Relaxed structures: P3121 GeO2(10-10) on P42/mnm SnO2(101)

1 cell of GeO2(10-10) on 1 of SnO2(101), with [1-210] along [010]; the film is strained by +1.4% and −3.6% in the plane and +1.0% along its normal. The learned potential PET-MAD placed the film on the substrate, for up to three pairs of terminations. DFT then relaxed up to 6 Å on each side of the interface, with the rest of the substrate held and the rest of the film rigid, and the same atoms of each slab alone.

The interface (15 Ge, 58 O and 14 Sn atoms), relaxed in r2SCAN+rVV10:
87
Lattice="4.7519 0 0 0 5.7317 0 0 0 53.76" pbc="T T F"
O 0.876 0.989 7.231
O 1.494 3.851 7.23
Sn 2.195 2.227 8.103
Sn 0.182 5.092 8.104
O 3.286 0.513 8.802
O 3.84 3.379 8.804
O 1.455 2.027 9.985
O 0.92 4.892 9.986
Sn 2.407 0.357 10.71
Sn 4.72 3.222 10.711
O 3.825 1.568 11.531
O 3.3 4.433 11.529
O 1.452 0.232 12.559
O 0.923 3.098 12.559
Sn 0 1.436 13.371
Sn 2.376 4.302 13.371
O 3.3 2.64 14.183
O 3.828 5.506 14.183
O 0.923 1.306 15.216
O 1.452 4.172 15.216
Sn 2.376 2.51 16.028
Sn 0 5.376 16.028
O 3.3 0.848 16.84
O 3.828 3.714 16.84
O 1.452 2.38 17.873
O 0.923 5.246 17.873
Sn 2.376 0.718 18.685
Sn 0 3.584 18.685
O 3.828 1.922 19.497
O 3.3 4.788 19.497
O 1.454 0.581 20.524
O 0.918 3.457 20.53
Sn 4.751 1.799 21.334
Sn 2.388 4.642 21.335
O 3.834 0.132 22.126
O 3.288 2.978 22.188
O 0.944 1.649 23.163
O 1.488 4.552 23.174
Sn 0.028 0.001 23.929
Sn 2.346 2.886 24.067
O 3.276 1.128 24.844
O 3.877 4.101 24.755
O 1.188 2.812 25.686
O 0.993 5.619 25.86
Ge 2.625 0.467 26.401
Ge 0.14 4.034 26.459
O 3.411 4.837 27.131
O 2.917 1.802 27.468
O 0.718 3.736 28.111
Ge 1.757 2.44 28.623
O 0.781 1.033 28.994
O 2.758 2.997 29.929
O 3.241 0.096 30.362
Ge 0.152 0.57 30.55
Ge 2.527 4.357 30.994
O 0.871 4.854 31.22
O 0.391 1.942 31.612
O 3.113 3.847 32.553
Ge 4.117 2.463 32.926
O 3.116 1.075 33.296
O 0.389 2.988 34.238
O 0.871 0.076 34.633
Ge 2.528 0.572 34.856
Ge 0.151 4.357 35.303
O 3.247 4.854 35.53
O 2.767 1.942 35.922
O 0.737 3.847 36.862
Ge 1.741 2.463 37.235
O 0.74 1.075 37.605
O 2.765 2.988 38.547
O 3.247 0.076 38.942
Ge 0.152 0.572 39.166
Ge 2.527 4.357 39.613
O 0.871 4.854 39.839
O 0.391 1.942 40.231
O 3.122 3.842 41.166
Ge 4.112 2.451 41.544
O 3.122 1.056 41.923
O 0.369 2.919 42.887
O 0.873 0.035 43.293
Ge 2.554 0.494 43.465
Ge 0.17 4.308 43.952
O 3.248 4.753 44.08
O 2.622 1.835 44.601
O 0.769 3.731 45.485
Ge 1.221 2.058 45.643
O 0.47 0.908 46.51

The strained slab of P3121 GeO2(10-10) alone (15 Ge and 30 O atoms), relaxed in r2SCAN+rVV10:
45
Lattice="4.7519 0 0 0 5.7317 0 0 0 34.56" pbc="T T F"
O 0.339 2.603 6.982
O 0.715 5.627 7.297
Ge 0.046 4.005 7.795
Ge 2.188 0.299 8.028
O 3.147 4.629 8.139
O 2.738 1.782 8.676
O 0.7 3.924 9.501
Ge 1.651 2.529 9.877
O 0.731 1.068 10.249
O 2.734 2.978 11.173
O 3.224 0.064 11.595
Ge 0.133 0.548 11.804
Ge 2.509 4.335 12.25
O 0.853 4.832 12.476
O 0.373 1.92 12.868
O 3.095 3.825 13.809
Ge 4.099 2.44 14.181
O 3.098 1.052 14.551
O 0.371 2.965 15.494
O 0.853 0.054 15.889
Ge 2.51 0.55 16.112
Ge 0.133 4.335 16.559
O 3.229 4.832 16.785
O 2.749 1.92 17.177
O 0.719 3.825 18.118
Ge 1.723 2.44 18.491
O 0.722 1.052 18.861
O 2.747 2.965 19.803
O 3.229 0.054 20.198
Ge 0.134 0.55 20.422
Ge 2.509 4.335 20.868
O 0.853 4.832 21.095
O 0.373 1.92 21.487
O 3.104 3.819 22.422
Ge 4.094 2.429 22.799
O 3.104 1.034 23.179
O 0.351 2.896 24.143
O 0.855 0.012 24.549
Ge 2.536 0.471 24.721
Ge 0.152 4.285 25.208
O 3.23 4.731 25.336
O 2.604 1.813 25.857
O 0.751 3.708 26.741
Ge 1.203 2.036 26.898
O 0.452 0.886 27.765

The interface (15 Ge, 58 O and 14 Sn atoms), relaxed in r2SCAN+rVV10:
87
Lattice="4.7519 0 0 0 5.7317 0 0 0 51.84" pbc="T T F"
O 0.876 0.989 6.549
O 1.494 3.851 6.548
Sn 2.195 2.227 7.422
Sn 0.182 5.092 7.422
O 3.286 0.513 8.12
O 3.84 3.379 8.122
O 1.455 2.027 9.303
O 0.92 4.892 9.304
Sn 2.407 0.357 10.029
Sn 4.72 3.222 10.03
O 3.825 1.568 10.85
O 3.3 4.433 10.848
O 1.452 0.232 11.877
O 0.923 3.098 11.877
Sn 0 1.436 12.689
Sn 2.376 4.302 12.689
O 3.3 2.64 13.502
O 3.828 5.506 13.502
O 0.923 1.306 14.534
O 1.452 4.172 14.534
Sn 2.376 2.51 15.346
Sn 0 5.376 15.346
O 3.3 0.848 16.159
O 3.828 3.714 16.159
O 1.452 2.38 17.191
O 0.923 5.246 17.191
Sn 2.376 0.718 18.003
Sn 0 3.584 18.003
O 3.828 1.922 18.816
O 3.3 4.788 18.816
O 0.935 3.456 19.837
O 1.47 0.586 19.86
Sn 0.006 1.806 20.638
Sn 2.393 4.64 20.673
O 3.857 0.136 21.428
O 3.316 2.986 21.508
O 0.918 1.725 22.486
O 1.44 4.473 22.504
Sn 0.062 0.026 23.25
Sn 2.4 2.771 23.373
O 3.286 1.116 24.097
O 3.639 4.286 24.061
O 0.987 0.338 24.991
Ge 2.531 5.303 25.101
O 1.672 3.492 25.284
O 3.41 5.436 26.583
O 4.107 2.526 26.712
Ge 1.005 3.045 26.866
Ge 3.386 1.163 27.536
O 1.742 1.709 27.718
O 1.147 4.482 27.858
O 4.01 0.621 29.065
Ge 0.226 4.9 29.277
O 4.007 3.487 29.633
O 1.308 5.355 30.574
O 1.789 2.444 30.968
Ge 3.446 2.94 31.192
Ge 1.069 0.993 31.639
O 4.165 1.49 31.865
O 3.685 4.31 32.257
O 1.656 0.483 33.198
Ge 2.66 4.83 33.571
O 1.658 3.442 33.941
O 3.683 5.355 34.883
O 4.165 2.444 35.278
Ge 1.07 2.94 35.502
Ge 3.445 0.993 35.948
O 1.789 1.49 36.175
O 1.309 4.31 36.567
O 4.032 0.483 37.507
Ge 0.284 4.83 37.88
O 4.034 3.442 38.25
O 1.308 5.355 39.192
O 1.789 2.444 39.587
Ge 3.446 2.94 39.811
Ge 1.068 0.994 40.25
O 4.162 1.482 40.474
O 3.665 4.295 40.894
O 1.672 0.491 41.808
Ge 2.598 4.775 42.186
O 1.643 3.407 42.638
O 3.68 5.5 43.41
O 4.105 2.674 43.992
Ge 3.183 1.253 44.082
Ge 1.019 3.264 44.34
O 1.665 1.605 44.743
O 1.27 4.597 45.27

The strained slab of P3121 GeO2(10-10) alone (15 Ge and 30 O atoms), relaxed in r2SCAN+rVV10:
45
Lattice="4.7519 0 0 0 5.7317 0 0 0 33.6" pbc="T T F"
O 0.992 0.6 6.824
O 1.477 3.487 6.816
Ge 0.895 2.115 7.718
Ge 1.625 4.964 7.733
O 3.278 5.406 8.102
O 4.001 2.396 8.191
Ge 3.281 1.117 9.136
O 1.651 1.717 9.274
O 0.991 4.541 9.313
O 3.926 0.621 10.661
Ge 0.191 4.916 10.799
O 4.008 3.486 11.149
O 1.297 5.357 12.087
O 1.778 2.446 12.482
Ge 3.435 2.942 12.705
Ge 1.058 0.996 13.152
O 4.154 1.492 13.379
O 3.674 4.312 13.771
O 1.645 0.485 14.711
Ge 2.649 4.832 15.084
O 1.647 3.445 15.454
O 3.673 5.357 16.396
O 4.154 2.446 16.791
Ge 1.059 2.942 17.015
Ge 3.434 0.996 17.462
O 1.778 1.492 17.688
O 1.298 4.312 18.08
O 4.021 0.485 19.02
Ge 0.273 4.832 19.393
O 4.024 3.445 19.763
O 1.297 5.357 20.706
O 1.778 2.446 21.1
Ge 3.435 2.942 21.324
Ge 1.057 0.997 21.763
O 4.151 1.485 21.988
O 3.654 4.298 22.407
O 1.661 0.493 23.321
Ge 2.587 4.777 23.699
O 1.632 3.409 24.151
O 3.669 5.503 24.923
O 4.094 2.677 25.505
Ge 3.172 1.256 25.595
Ge 1.008 3.267 25.853
O 1.654 1.607 26.256
O 1.259 4.6 26.784
